Relaxed structures from a DFT study of interstitial H in amorphous In-Ga-Zn oxide (In:Ga:Zn = 5:1:6)

They can include metastable forms and reference structures, such as a clean host or a free molecule. Learned potentials proposed many of the starting structures, and made any amorphous part.

A periodic cell (Ga6HIn30O90Zn36, charge +1), relaxed in r2SCAN:
163
Lattice="12.6607 0 0 0 12.6607 0 0 0 12.6607" pbc="T T T"
O 7.817 0.19 0.065
O 10.071 3.669 0.142
Zn 0.328 6.911 0.206
O 5.682 6.978 0.231
Zn 2.452 2.24 0.303
O 2.133 12.017 0.282
O 2.87 4.186 0.551
In 3.784 6.074 0.557
O 11.166 7.881 0.57
In 2.556 9.842 0.591
Zn 5.502 2.379 0.731
O 6.919 3.62 0.67
O 6.905 9.478 0.747
In 6.247 11.475 0.746
In 6.83 5.612 1.327
In 11.736 0.1 1.35
O 3.26 7.898 1.413
O 4.463 10.499 1.548
O 11.951 2.265 1.587
O 8.553 6.931 1.571
Zn 5.143 8.605 1.552
O 11.745 10.556 1.583
Zn 9.69 10.651 1.581
Zn 8.198 0.823 1.846
Ga 10.329 3.171 1.912
O 0.625 6.638 2.108
O 2.402 1.842 2.177
Zn 2.388 12.52 2.172
O 4.79 5.226 2.269
Zn 7.669 8.488 2.338
O 9.902 12.519 2.305
Zn 11.657 7.823 2.483
O 8.838 2.419 2.616
O 5.411 2.531 2.642
O 2.05 10.055 2.608
O 6.522 12.579 2.589
In 3.452 3.645 2.834
O 10.807 4.625 2.932
O 0.467 12.585 2.9
Zn 0.026 5.065 2.992
O 8.591 10.01 3.093
Zn 9.423 5.973 3.205
O 5.94 7.838 3.168
In 2.153 7.854 3.224
Zn 7.257 3.288 3.26
O 7.545 5.207 3.291
In 0.525 2.046 3.399
In 0.204 10.505 3.416
Zn 4.037 10.445 3.526
O 1.49 3.935 3.669
O 3.493 12.335 3.822
Zn 4.887 6.327 3.879
Zn 7.358 11.36 3.923
In 5.102 0.998 3.993
O 10.409 7.533 3.956
O 0.259 8.447 4.015
O 2.959 6.094 4.17
In 10.326 0.187 4.4
O 11.239 2.064 4.39
O 11.044 10.788 4.5
O 3.61 8.812 4.634
O 5.768 10.607 4.735
O 8.353 0.071 4.897
O 3.956 2.787 4.853
In 9.508 9.255 4.922
Zn 10.62 3.799 5.036
Zn 5.846 8.687 4.961
O 12.478 5.24 5.104
Zn 7.659 6.08 5.077
O 7.098 2.833 5.173
O 1.013 1.279 5.309
Ga 1.71 5.315 5.252
O 7.768 8.026 5.284
Zn 2.241 12.429 5.289
O 9.366 5.213 5.442
In 11.976 7.176 5.54
O 1.231 10.741 5.479
Zn 5.459 3.708 5.68
O 5.747 5.677 5.664
O 5.816 0.574 6.024
Ga 7.587 1.298 6.012
Zn 2.401 2.401 6.065
O 1.384 7.172 6.334
In 2.384 9.103 6.293
In 12.012 10.745 6.427
Zn 5.434 11.35 6.486
Zn 12.149 1.41 6.604
O 11.182 8.802 6.557
O 8.694 10.322 6.638
O 10.935 12.535 6.555
O 1.996 4.195 6.7
O 3.117 0.755 6.905
O 10.953 3.039 7.001
O 5.648 8.239 7.061
Zn 7.652 8.777 7.178
O 3.591 10.731 7.19
Zn 9.548 5.432 7.303
Ga 5.336 6.444 7.291
Zn 4.849 1.447 7.519
O 8.376 1.179 7.679
O 5.257 3.419 7.654
In 12.659 4.01 7.807
O 11.382 5.953 7.779
In 9.242 11.876 7.911
O 8.791 7.36 7.987
O 0.735 2.02 8.057
O 3.736 6.167 8.147
Zn 3.308 4.271 8.21
O 6.159 10.744 8.204
O 0.449 11.101 8.219
Zn 1.705 6.85 8.268
In 2.336 12.08 8.258
In 10.794 8.047 8.523
O 2.558 8.697 8.509
O 8.481 4.295 8.579
In 4.615 9.374 8.563
In 9.819 2.496 8.745
Ga 6.639 3.99 8.787
O 6.233 5.875 8.9
O 10.431 10.028 9.141
O 1.189 5.147 9.176
O 4.944 0.777 9.294
O 10.668 0.116 9.361
O 0.096 7.743 9.383
Ga 11.75 11.316 9.487
Zn 1.663 1.966 9.696
O 3.181 3.267 9.837
O 11.421 3.644 9.798
In 8.143 6.485 9.759
In 6.327 12.058 9.822
O 8.301 11.61 9.909
In 11.946 5.751 10.049
Zn 4.519 6.603 9.999
O 2.185 0.103 10.198
O 5.136 8.418 10.309
In 1.349 9.108 10.284
O 6.454 3.233 10.413
O 10.261 6.878 10.363
Zn 4.76 2.311 10.513
Zn 9.056 9.907 10.641
O 9.246 2.03 10.7
O 0.033 10.726 10.94
O 8.153 8.283 11.006
H 3.898 9.413 10.983
O 3.103 9.992 11.13
In 1.994 4.515 11.183
O 3.156 6.238 11.228
In 9.493 0.055 11.364
O 1.1 2.483 11.547
O 5.35 11.507 11.531
O 8.115 5.584 11.639
Zn 3.635 12.363 11.586
Zn 0.771 12.467 11.581
In 8.188 3.487 11.716
In 11.685 2.845 11.792
Zn 6.391 8.486 11.783
O 0.12 5.263 11.905
O 11.62 0.607 11.992
O 9.926 10.697 12.231
O 4.219 1.574 12.269
O 0.975 8.672 12.339
In 9.458 7.098 12.359
Zn 11.797 9.688 12.492

A periodic cell (Ga6HIn30O90Zn36, charge +1), relaxed in HSE06:
163
Lattice="12.6607 0 0 0 12.6607 0 0 0 12.6607" pbc="T T T"
O 7.846 0.14 0.072
O 10.089 3.619 0.121
Zn 0.324 6.928 0.211
Zn 2.436 2.263 0.302
O 5.681 6.948 0.253
O 2.145 12.018 0.277
O 6.912 3.647 0.644
O 2.848 4.201 0.565
In 3.78 6.066 0.575
O 11.148 7.888 0.556
In 2.572 9.845 0.597
Zn 5.497 2.405 0.739
O 6.889 9.459 0.749
In 6.252 11.452 0.75
In 11.729 0.107 1.359
In 6.818 5.603 1.361
O 3.256 7.888 1.422
O 11.949 2.245 1.619
O 8.549 6.91 1.555
Zn 5.14 8.59 1.568
O 4.47 10.485 1.554
O 11.746 10.571 1.581
Zn 9.697 10.662 1.577
Zn 8.202 0.799 1.85
Ga 10.334 3.159 1.897
O 0.611 6.651 2.112
O 2.389 1.849 2.177
Zn 2.385 12.526 2.171
O 4.765 5.208 2.289
Zn 7.672 8.474 2.331
O 9.913 12.518 2.324
Zn 11.648 7.838 2.465
O 8.83 2.421 2.576
O 5.414 2.521 2.649
O 2.046 10.069 2.597
O 6.514 12.566 2.581
In 3.446 3.62 2.838
O 10.803 4.607 2.923
O 0.468 12.588 2.893
Zn 0.019 5.069 2.978
O 8.592 10 3.09
Zn 9.433 5.965 3.212
O 5.938 7.822 3.183
In 2.146 7.872 3.222
Zn 7.275 3.28 3.28
O 7.548 5.204 3.295
In 0.515 2.038 3.409
In 0.207 10.525 3.406
Zn 4.037 10.454 3.529
O 1.483 3.928 3.669
O 3.501 12.347 3.825
Zn 4.852 6.325 3.89
O 10.412 7.546 3.948
Zn 7.354 11.357 3.919
In 5.104 1 3.995
O 0.259 8.479 3.98
O 2.924 6.126 4.185
In 10.322 0.174 4.414
O 11.234 2.042 4.415
O 11.048 10.787 4.498
O 3.592 8.825 4.632
O 5.77 10.607 4.746
O 8.35 0.076 4.889
O 3.954 2.788 4.851
In 9.511 9.258 4.916
Zn 10.603 3.786 5.035
Zn 5.86 8.693 4.962
O 12.481 5.293 5.077
Zn 7.645 6.08 5.078
O 7.094 2.822 5.181
Ga 1.696 5.273 5.216
O 1.016 1.286 5.306
O 7.783 8.03 5.281
Zn 2.241 12.435 5.288
O 9.353 5.205 5.434
In 12.017 7.229 5.494
O 1.222 10.748 5.477
Zn 5.458 3.703 5.695
O 5.735 5.682 5.671
O 5.808 0.58 6.022
Ga 7.582 1.286 6.012
Zn 2.397 2.399 6.076
O 1.366 7.245 6.346
In 2.382 9.123 6.292
In 12.009 10.74 6.416
Zn 5.417 11.355 6.492
Zn 12.142 1.415 6.603
O 11.191 8.799 6.55
O 8.711 10.324 6.643
O 10.939 12.522 6.556
O 1.976 4.201 6.693
O 3.104 0.752 6.931
O 10.951 3.048 7.012
O 5.662 8.241 7.067
Zn 7.682 8.761 7.17
O 3.57 10.727 7.192
Zn 9.572 5.439 7.289
Ga 5.341 6.45 7.298
Zn 4.844 1.447 7.535
O 8.399 1.172 7.662
O 5.256 3.427 7.662
In 12.65 4.004 7.833
O 11.394 5.932 7.815
In 9.25 11.878 7.916
O 8.818 7.351 7.986
O 0.726 2.034 8.062
Zn 3.271 4.304 8.222
O 3.745 6.184 8.155
O 6.113 10.758 8.223
O 0.434 11.111 8.198
Zn 1.685 6.872 8.259
In 2.314 12.061 8.253
In 10.823 8.03 8.513
O 2.567 8.716 8.533
O 8.474 4.293 8.551
In 4.612 9.362 8.558
In 9.787 2.525 8.732
Ga 6.635 4.007 8.787
O 6.253 5.889 8.894
O 10.438 9.991 9.14
O 1.192 5.148 9.173
O 4.998 0.804 9.31
O 10.664 0.07 9.377
O 0.111 7.746 9.396
Ga 11.748 11.277 9.479
Zn 1.679 1.97 9.693
In 8.172 6.482 9.746
O 3.176 3.284 9.845
O 11.406 3.646 9.796
In 6.32 12.043 9.838
O 8.29 11.598 9.896
Zn 4.514 6.616 10.004
In 11.947 5.752 10.05
O 2.191 0.101 10.179
O 5.134 8.426 10.31
In 1.368 9.09 10.31
O 6.468 3.26 10.413
O 10.279 6.892 10.359
Zn 4.77 2.338 10.51
Zn 9.063 9.895 10.633
O 9.243 2.02 10.684
O 0.051 10.711 10.921
O 8.156 8.266 11.004
H 3.908 9.392 10.987
In 1.987 4.525 11.188
O 3.179 6.214 11.249
O 3.115 9.961 11.155
In 9.49 0.038 11.345
O 1.082 2.503 11.538
O 8.17 5.568 11.597
O 5.35 11.544 11.553
Zn 0.781 12.441 11.572
Zn 3.64 12.403 11.598
In 11.665 2.797 11.743
In 8.197 3.487 11.71
Zn 6.397 8.444 11.787
O 0.137 5.299 11.886
O 11.627 0.592 12.002
O 9.934 10.694 12.216
O 4.21 1.614 12.268
In 9.456 7.092 12.349
O 0.981 8.69 12.356
Zn 11.8 9.696 12.491

A periodic cell (Ga6HIn30O90Zn36, charge -1), relaxed in r2SCAN:
163
Lattice="12.6607 0 0 0 12.6607 0 0 0 12.6607" pbc="T T T"
O 7.769 0.234 0.099
O 10.048 3.781 0.14
Zn 2.418 2.234 0.238
Zn 0.381 7.034 0.155
O 2.193 11.901 0.228
O 5.684 6.974 0.266
O 11.182 7.943 0.529
In 2.75 9.75 0.523
O 6.895 3.65 0.614
O 2.84 4.177 0.554
In 3.805 6.04 0.559
Zn 5.49 2.384 0.679
O 6.853 9.498 0.811
In 6.21 11.501 0.816
In 11.699 0.098 1.35
In 6.823 5.618 1.353
O 3.283 7.782 1.531
O 11.899 2.254 1.611
O 8.582 6.906 1.555
Zn 5.12 8.607 1.629
O 11.724 10.545 1.577
Zn 9.688 10.634 1.598
O 4.508 10.548 1.722
Zn 8.191 0.82 1.888
Ga 10.304 3.198 1.89
O 2.376 1.779 2.112
O 0.57 6.633 2.063
Zn 2.415 12.435 2.14
O 4.795 5.161 2.278
Zn 7.679 8.47 2.315
O 9.883 12.505 2.333
Zn 11.617 7.816 2.463
O 2.019 9.987 2.508
O 8.818 2.445 2.599
O 5.372 2.485 2.6
O 6.542 12.587 2.659
In 3.416 3.588 2.804
O 0.473 12.549 2.847
O 10.795 4.61 2.964
Zn 0.02 5.042 2.952
O 8.601 9.978 3.11
Zn 7.2 3.262 3.23
Zn 9.41 5.955 3.221
In 2.093 7.827 3.228
O 5.976 7.769 3.18
O 7.557 5.171 3.293
In 0.529 1.983 3.398
In 0.219 10.478 3.394
O 1.448 3.892 3.628
Zn 4.031 10.436 3.615
Zn 4.83 6.305 3.856
O 3.458 12.316 3.871
In 5.082 0.981 4.016
O 10.384 7.512 3.957
O 0.205 8.414 4.007
Zn 7.361 11.324 3.953
O 2.915 6.042 4.136
In 10.339 0.146 4.427
O 11.246 2.024 4.426
O 11.06 10.764 4.508
O 3.602 8.748 4.589
O 5.797 10.542 4.76
O 8.363 0.044 4.911
O 3.89 2.713 4.854
Zn 5.835 8.622 4.967
In 9.494 9.232 4.957
O 6.969 2.708 5.107
Zn 10.603 3.797 5.051
O 12.443 5.179 5.128
Zn 7.631 6.06 5.082
Ga 1.683 5.292 5.247
O 1.016 1.185 5.296
O 7.761 7.998 5.326
O 1.244 10.652 5.446
Zn 2.285 12.34 5.43
O 9.336 5.218 5.492
O 5.706 5.628 5.624
In 11.922 7.13 5.564
Zn 5.382 3.668 5.668
Ga 7.538 1.235 6.018
O 5.787 0.471 6.058
Zn 2.317 2.329 6.159
O 1.349 7.104 6.275
In 2.444 9.032 6.287
In 12.064 10.712 6.434
Zn 5.437 11.229 6.527
Zn 12.133 1.415 6.561
O 11.139 8.798 6.555
O 8.636 10.325 6.627
O 10.955 12.489 6.582
O 1.998 4.178 6.678
O 3.03 0.688 7.039
O 10.918 3.018 6.966
O 5.544 8.237 7.031
O 3.611 10.657 7.102
Ga 5.306 6.438 7.244
Zn 7.518 8.838 7.2
Zn 9.421 5.458 7.39
Zn 4.801 1.349 7.524
O 5.238 3.295 7.627
O 8.342 1.125 7.674
O 11.297 6.007 7.737
In 12.574 4.088 7.75
In 9.235 11.849 7.912
O 0.691 2.141 7.976
O 3.729 6.069 8.108
O 8.672 7.43 8.059
Zn 3.336 4.186 8.154
Zn 1.661 6.791 8.224
O 6.159 10.636 8.272
O 0.475 11.062 8.253
O 8.477 4.091 8.437
O 2.573 8.506 8.394
In 10.706 8.102 8.538
In 2.511 11.929 8.493
In 9.829 2.435 8.719
Ga 6.67 3.891 8.713
O 6.258 5.731 8.738
In 4.514 9.38 8.764
O 10.383 10.123 9.118
O 1.104 5.178 9.157
O 10.655 0.198 9.344
O 4.854 0.674 9.319
O 0.045 7.844 9.334
Ga 11.744 11.397 9.459
Zn 1.548 2.058 9.644
O 3.145 3.29 9.829
O 11.37 3.715 9.759
In 7.728 6.86 9.825
Zn 4.49 6.507 9.926
O 8.292 11.678 9.931
In 6.295 12.002 9.853
In 11.89 5.841 10.036
O 5.639 8.061 10.019
O 3.119 10.541 10.007
In 1.381 9.262 10.106
O 2.045 0.316 10.257
O 10.207 6.977 10.347
O 6.45 3.149 10.355
Zn 4.707 2.289 10.477
Zn 9.068 9.983 10.684
O 9.328 2.097 10.761
O 12.629 10.775 10.934
In 1.938 4.556 11.167
O 3.203 6.2 11.22
O 8.124 8.44 11.193
In 9.453 0.104 11.407
Zn 3.594 12.293 11.445
O 1.011 2.605 11.537
O 8.044 5.666 11.525
In 8.162 3.583 11.644
O 5.351 11.487 11.588
Zn 0.762 12.46 11.626
In 11.576 2.851 11.722
Zn 6.196 8.594 11.836
O 0.113 5.398 11.869
O 11.6 0.631 12
H 4.075 9.184 12.046
O 4.193 1.567 12.236
O 1.102 8.74 12.175
In 9.453 7.112 12.322
O 9.914 10.788 12.262
Zn 11.855 9.725 12.47

A periodic cell (Ga6HIn30O90Zn36, charge -1), relaxed in HSE06:
163
Lattice="12.6607 0 0 0 12.6607 0 0 0 12.6607" pbc="T T T"
O 7.799 0.166 0.11
O 10.063 3.72 0.122
Zn 0.366 7.049 0.154
O 2.197 11.907 0.232
Zn 2.422 2.26 0.254
O 5.686 6.937 0.275
O 11.162 7.954 0.526
In 2.744 9.759 0.53
O 6.889 3.696 0.585
O 2.826 4.196 0.571
In 3.803 6.036 0.573
Zn 5.489 2.428 0.705
O 6.83 9.478 0.808
In 6.208 11.476 0.816
In 11.698 0.106 1.36
In 6.801 5.614 1.406
O 8.569 6.888 1.532
O 3.28 7.774 1.535
O 11.905 2.237 1.639
Zn 5.108 8.601 1.641
Zn 9.701 10.649 1.592
O 11.734 10.564 1.569
O 4.507 10.54 1.729
Zn 8.193 0.792 1.89
Ga 10.311 3.182 1.882
O 2.381 1.788 2.128
O 0.562 6.643 2.06
Zn 2.408 12.444 2.146
O 4.771 5.149 2.3
Zn 7.677 8.458 2.306
O 9.899 12.506 2.349
Zn 11.614 7.825 2.445
O 2.01 9.986 2.501
O 8.807 2.441 2.556
O 5.387 2.489 2.626
O 6.524 12.577 2.647
In 3.404 3.582 2.828
O 0.473 12.552 2.848
O 10.796 4.6 2.94
Zn 0.026 5.042 2.942
O 8.599 9.973 3.098
Zn 9.423 5.947 3.215
In 2.084 7.834 3.219
O 5.97 7.753 3.185
Zn 7.232 3.251 3.274
O 7.569 5.167 3.306
In 0.522 1.976 3.414
In 0.221 10.491 3.385
O 1.439 3.879 3.641
Zn 4.029 10.435 3.621
Zn 4.793 6.307 3.871
O 10.38 7.528 3.939
Zn 7.355 11.324 3.944
O 3.459 12.317 3.881
In 5.068 0.977 4.008
O 0.204 8.434 3.98
O 2.875 6.054 4.144
In 10.337 0.142 4.441
O 11.241 2.012 4.44
O 11.062 10.764 4.504
O 3.583 8.745 4.585
O 5.799 10.538 4.764
O 8.36 0.054 4.891
O 3.896 2.713 4.856
In 9.495 9.239 4.94
Zn 5.858 8.624 4.964
O 7.004 2.731 5.149
Zn 10.625 3.804 5.065
O 12.431 5.225 5.088
Zn 7.631 6.048 5.093
O 1.016 1.182 5.304
Ga 1.658 5.299 5.261
O 7.783 7.994 5.312
O 1.231 10.644 5.445
Zn 2.284 12.334 5.445
O 9.35 5.226 5.494
In 11.937 7.168 5.509
O 5.695 5.636 5.624
Zn 5.392 3.662 5.683
O 5.78 0.486 6.041
Ga 7.538 1.225 6.016
Zn 2.319 2.329 6.15
O 1.331 7.123 6.267
In 2.441 9.034 6.28
In 12.057 10.701 6.423
O 11.146 8.786 6.546
Zn 5.421 11.238 6.523
Zn 12.137 1.403 6.582
O 8.646 10.321 6.62
O 10.956 12.47 6.582
O 1.967 4.175 6.683
O 10.928 3.011 6.99
O 5.569 8.24 7.028
O 3.023 0.69 7.065
O 3.587 10.666 7.082
Ga 5.305 6.447 7.243
Zn 7.558 8.804 7.179
Zn 9.447 5.436 7.396
Zn 4.801 1.346 7.538
O 5.228 3.303 7.636
O 8.358 1.095 7.657
In 12.566 4.054 7.817
O 11.307 5.972 7.799
In 9.238 11.833 7.915
O 0.684 2.127 8.009
O 3.736 6.076 8.108
O 8.701 7.424 8.076
Zn 3.313 4.206 8.163
Zn 1.615 6.809 8.217
O 0.462 11.083 8.227
O 6.116 10.664 8.283
O 8.468 4.057 8.399
O 2.591 8.503 8.373
In 10.736 8.09 8.533
In 2.486 11.911 8.488
In 9.803 2.423 8.716
Ga 6.667 3.905 8.706
O 6.282 5.744 8.705
In 4.51 9.385 8.747
O 10.389 10.108 9.095
O 1.102 5.176 9.171
O 4.917 0.717 9.339
O 0.081 7.854 9.309
O 10.645 0.175 9.35
Ga 11.74 11.38 9.443
Zn 1.585 2.057 9.659
O 3.144 3.312 9.844
O 11.353 3.703 9.778
In 7.711 6.873 9.806
Zn 4.45 6.531 9.922
O 8.282 11.661 9.922
In 6.29 11.993 9.868
In 11.884 5.837 10.043
O 5.622 8.061 10.012
O 3.111 10.527 9.978
In 1.399 9.252 10.113
O 2.065 0.307 10.253
O 6.453 3.207 10.36
O 10.282 7.056 10.376
Zn 4.725 2.323 10.485
O 9.284 2.073 10.741
Zn 9.077 9.972 10.67
O 12.639 10.768 10.908
In 1.93 4.565 11.18
O 3.204 6.189 11.244
O 8.116 8.431 11.177
In 9.449 0.088 11.391
O 8.129 5.66 11.441
O 1.009 2.615 11.546
Zn 3.603 12.345 11.467
In 8.171 3.594 11.636
O 5.344 11.518 11.602
Zn 0.771 12.44 11.612
In 11.581 2.818 11.705
Zn 6.2 8.549 11.841
O 0.12 5.418 11.86
O 11.602 0.624 12.013
H 4.034 9.196 12.04
O 4.201 1.609 12.248
O 1.103 8.752 12.172
O 9.928 10.78 12.242
In 9.446 7.122 12.306
Zn 11.85 9.733 12.46

A periodic cell (Ga6HIn30O90Zn36, charge +1), relaxed in r2SCAN:
163
Lattice="12.6607 0 0 0 12.6607 0 0 0 12.6607" pbc="T T T"
O 7.701 0.216 0.085
Zn 0.476 7.082 0.067
O 10.054 3.69 0.191
O 2.184 11.957 0.227
Zn 2.424 2.256 0.286
O 5.727 6.946 0.286
O 11.275 7.958 0.483
O 2.843 4.181 0.613
In 3.829 6.033 0.582
In 2.587 9.856 0.632
Zn 5.499 2.316 0.742
O 6.908 3.576 0.676
O 6.913 9.456 0.773
In 6.281 11.443 0.837
In 6.892 5.574 1.335
In 11.708 0.109 1.39
O 3.295 7.886 1.402
O 4.474 10.482 1.512
O 8.639 6.914 1.576
Zn 5.173 8.56 1.581
O 11.747 10.545 1.587
Zn 9.701 10.633 1.636
O 11.946 2.267 1.651
Zn 8.173 0.834 1.88
Ga 10.326 3.173 1.95
O 0.658 6.66 1.983
O 2.399 1.82 2.163
Zn 2.404 12.509 2.169
O 4.842 5.184 2.283
O 9.871 12.511 2.334
Zn 11.682 7.817 2.429
Zn 7.712 8.448 2.359
O 2.064 10.038 2.623
O 6.533 12.558 2.649
O 8.844 2.416 2.666
O 5.403 2.487 2.65
Zn 0.111 4.989 2.662
In 3.45 3.628 2.845
O 0.487 12.554 2.87
O 10.897 4.625 2.952
O 8.606 9.981 3.132
Zn 9.464 5.941 3.249
In 2.165 7.817 3.197
O 5.988 7.804 3.183
Zn 7.231 3.263 3.296
O 7.594 5.174 3.291
In 0.55 1.993 3.446
In 0.214 10.487 3.438
Zn 4.043 10.425 3.546
O 1.422 3.946 3.617
Zn 4.894 6.309 3.88
O 10.454 7.512 3.938
O 3.484 12.299 3.854
In 5.068 0.995 4.048
O 0.269 8.392 3.968
Zn 7.382 11.339 3.983
O 2.955 6.021 4.069
In 10.313 0.157 4.444
O 11.267 2.014 4.469
O 11.054 10.776 4.522
O 3.643 8.735 4.573
O 5.775 10.566 4.716
O 3.903 2.733 4.868
O 8.344 0.067 4.963
Zn 10.653 3.797 5.047
Zn 5.867 8.651 4.986
In 9.531 9.216 4.966
Zn 7.642 6.056 5.082
O 7.022 2.794 5.195
Ga 1.719 5.27 5.198
O 1.044 1.185 5.317
O 7.785 7.997 5.312
O 12.465 5.07 5.399
O 9.379 5.226 5.428
Zn 2.31 12.343 5.43
In 11.983 7.113 5.515
O 1.227 10.672 5.458
Zn 5.378 3.693 5.71
O 5.731 5.666 5.681
O 5.77 0.538 6.086
Ga 7.533 1.28 6.068
Zn 2.314 2.336 6.223
O 1.392 7.096 6.239
In 2.43 9.042 6.238
O 11.199 8.772 6.538
In 12.054 10.718 6.458
Zn 5.403 11.283 6.473
Zn 12.106 1.45 6.565
O 2.149 4.218 6.638
O 8.677 10.307 6.65
O 10.957 12.503 6.599
O 10.858 3.058 7.01
O 3.048 0.699 7.068
O 5.62 8.282 7.089
O 3.579 10.693 7.062
Zn 7.604 8.784 7.213
Zn 9.5 5.429 7.307
Ga 5.346 6.487 7.308
In 12.624 4.192 7.541
Zn 4.781 1.415 7.58
O 8.308 1.142 7.746
O 5.261 3.356 7.682
O 11.32 5.996 7.792
O 0.708 2.244 7.893
In 9.248 11.864 7.91
O 8.778 7.386 8.013
Zn 3.326 4.278 8.208
O 3.769 6.154 8.178
Zn 1.702 6.817 8.222
O 6.119 10.755 8.221
O 0.469 11.012 8.293
O 2.548 8.581 8.352
In 10.789 8.069 8.531
In 2.469 11.93 8.478
O 8.482 4.279 8.596
In 4.503 9.452 8.698
In 9.834 2.496 8.777
Ga 6.642 3.981 8.785
O 6.267 5.86 8.885
O 1.149 5.149 9.097
O 10.393 10.063 9.143
O 10.648 0.152 9.378
O 4.83 0.737 9.41
O 0.082 7.811 9.386
Ga 11.725 11.351 9.486
Zn 1.482 2.127 9.604
In 6.369 12.15 9.711
O 3.135 3.293 9.837
In 8.142 6.495 9.78
O 11.375 3.644 9.851
O 8.283 11.62 9.949
In 11.949 5.735 10.006
Zn 4.542 6.637 9.999
In 1.386 9.301 10.06
O 3.13 10.604 10.072
O 1.949 0.358 10.196
O 5.267 8.391 10.306
O 6.445 3.203 10.407
O 10.261 6.844 10.361
Zn 4.706 2.39 10.536
O 9.229 2.025 10.743
Zn 9.046 9.915 10.663
O 12.619 10.764 10.975
O 8.219 8.273 11.066
In 1.974 4.552 11.179
O 3.242 6.174 11.255
H 4.995 10.521 11.276
In 9.456 0.065 11.406
Zn 3.516 12.451 11.368
O 5.332 11.409 11.498
O 1.046 2.591 11.567
Zn 0.721 12.494 11.608
In 8.171 3.494 11.721
O 8.111 5.586 11.67
In 11.627 2.841 11.797
Zn 6.45 8.382 11.817
O 0.16 5.399 11.878
O 11.575 0.626 12.041
O 1.271 8.764 12.125
O 4.203 1.532 12.256
O 9.864 10.747 12.273
In 9.542 7.064 12.361
Zn 11.756 9.771 12.448

A periodic cell (Ga6HIn30O90Zn36, charge +1), relaxed in HSE06:
163
Lattice="12.6607 0 0 0 12.6607 0 0 0 12.6607" pbc="T T T"
O 7.716 0.171 0.088
Zn 0.482 7.111 0.061
O 10.067 3.617 0.175
O 2.197 11.949 0.223
Zn 2.417 2.281 0.295
O 5.732 6.92 0.305
O 11.265 7.971 0.463
O 2.814 4.199 0.649
In 3.831 6.023 0.603
In 2.6 9.856 0.641
O 6.903 3.603 0.653
Zn 5.495 2.343 0.756
O 6.899 9.441 0.773
In 6.284 11.42 0.838
In 11.702 0.115 1.403
In 6.886 5.567 1.362
O 3.299 7.871 1.418
O 4.477 10.467 1.515
O 8.639 6.901 1.559
Zn 5.174 8.544 1.595
Zn 9.703 10.649 1.645
O 11.743 10.558 1.587
O 11.952 2.246 1.682
Zn 8.172 0.813 1.883
Ga 10.334 3.156 1.945
O 0.644 6.67 1.979
O 2.395 1.823 2.172
Zn 2.399 12.511 2.17
O 4.827 5.167 2.303
Zn 11.678 7.823 2.409
Zn 7.714 8.436 2.354
O 9.881 12.515 2.354
O 8.836 2.417 2.634
Zn 0.127 4.979 2.629
O 2.054 10.046 2.612
O 6.522 12.543 2.636
O 5.41 2.48 2.663
In 3.441 3.616 2.856
O 10.906 4.614 2.93
O 0.486 12.552 2.867
O 8.605 9.973 3.133
In 2.159 7.828 3.192
O 5.988 7.794 3.201
Zn 7.25 3.259 3.319
O 7.601 5.175 3.291
Zn 9.48 5.93 3.252
In 0.214 10.498 3.433
In 0.548 1.984 3.458
Zn 4.045 10.429 3.55
O 1.414 3.938 3.624
Zn 4.865 6.31 3.889
O 10.459 7.523 3.928
O 0.269 8.411 3.941
O 3.49 12.305 3.861
Zn 7.376 11.341 3.978
In 5.058 1.001 4.051
O 2.922 6.04 4.071
In 10.312 0.149 4.46
O 11.265 1.997 4.488
O 11.057 10.776 4.523
O 3.622 8.741 4.569
O 5.776 10.566 4.724
O 3.908 2.739 4.866
O 8.344 0.073 4.952
Zn 5.887 8.659 4.991
In 9.536 9.221 4.962
Zn 10.662 3.798 5.051
Zn 7.632 6.059 5.078
O 7.031 2.799 5.211
Ga 1.706 5.27 5.194
O 1.048 1.185 5.318
O 7.807 8.002 5.312
O 12.46 5.105 5.405
O 9.375 5.224 5.415
Zn 2.31 12.34 5.439
In 12.007 7.148 5.47
O 1.213 10.668 5.458
Zn 5.384 3.692 5.728
O 5.724 5.677 5.69
O 5.767 0.551 6.08
Ga 7.534 1.276 6.064
Zn 2.31 2.337 6.226
O 1.382 7.125 6.231
In 2.428 9.052 6.234
O 11.21 8.763 6.529
In 12.05 10.711 6.454
Zn 5.383 11.295 6.471
Zn 12.102 1.452 6.572
O 2.14 4.225 6.633
O 10.965 12.49 6.603
O 8.701 10.31 6.66
O 10.86 3.07 7.021
O 3.555 10.704 7.048
O 3.042 0.704 7.095
O 5.639 8.29 7.093
Zn 7.637 8.769 7.208
Zn 9.518 5.436 7.29
Ga 5.351 6.499 7.316
In 12.625 4.2 7.539
Zn 4.782 1.413 7.6
O 8.339 1.14 7.723
O 5.26 3.365 7.694
O 11.326 5.972 7.832
O 0.699 2.263 7.894
In 9.258 11.87 7.914
O 8.807 7.374 8.014
Zn 3.299 4.308 8.222
O 3.78 6.169 8.187
Zn 1.671 6.837 8.214
O 6.078 10.772 8.228
O 2.558 8.589 8.339
O 0.455 11.013 8.282
In 10.818 8.052 8.524
In 2.444 11.92 8.474
O 8.472 4.285 8.573
In 4.494 9.458 8.691
In 9.803 2.53 8.768
Ga 6.634 4.007 8.79
O 6.288 5.883 8.882
O 1.143 5.148 9.093
O 10.397 10.023 9.148
O 10.643 0.101 9.398
O 4.872 0.759 9.433
O 0.106 7.816 9.372
Ga 11.72 11.305 9.487
Zn 1.495 2.132 9.601
In 6.354 12.123 9.731
O 3.127 3.306 9.844
In 8.178 6.483 9.768
O 11.347 3.639 9.864
O 8.268 11.61 9.934
In 11.942 5.718 10.009
Zn 4.54 6.654 10.004
O 3.121 10.612 10.039
In 1.408 9.291 10.063
O 1.942 0.357 10.19
O 5.231 8.419 10.322
O 6.448 3.243 10.413
O 10.287 6.867 10.364
Zn 4.715 2.417 10.537
Zn 9.037 9.903 10.65
O 9.196 2.006 10.715
O 12.626 10.732 10.971
O 8.21 8.255 11.057
In 1.969 4.559 11.185
O 3.289 6.12 11.277
H 4.966 10.53 11.281
In 9.447 0.052 11.384
Zn 3.515 12.486 11.371
O 5.314 11.408 11.51
O 1.034 2.611 11.569
O 8.173 5.569 11.634
Zn 0.726 12.46 11.601
In 8.178 3.49 11.718
In 11.619 2.794 11.766
Zn 6.444 8.353 11.815
O 0.18 5.435 11.856
O 11.578 0.606 12.055
O 1.352 8.751 12.104
O 4.198 1.568 12.259
In 9.538 7.071 12.349
O 9.85 10.747 12.262
Zn 11.707 9.794 12.442
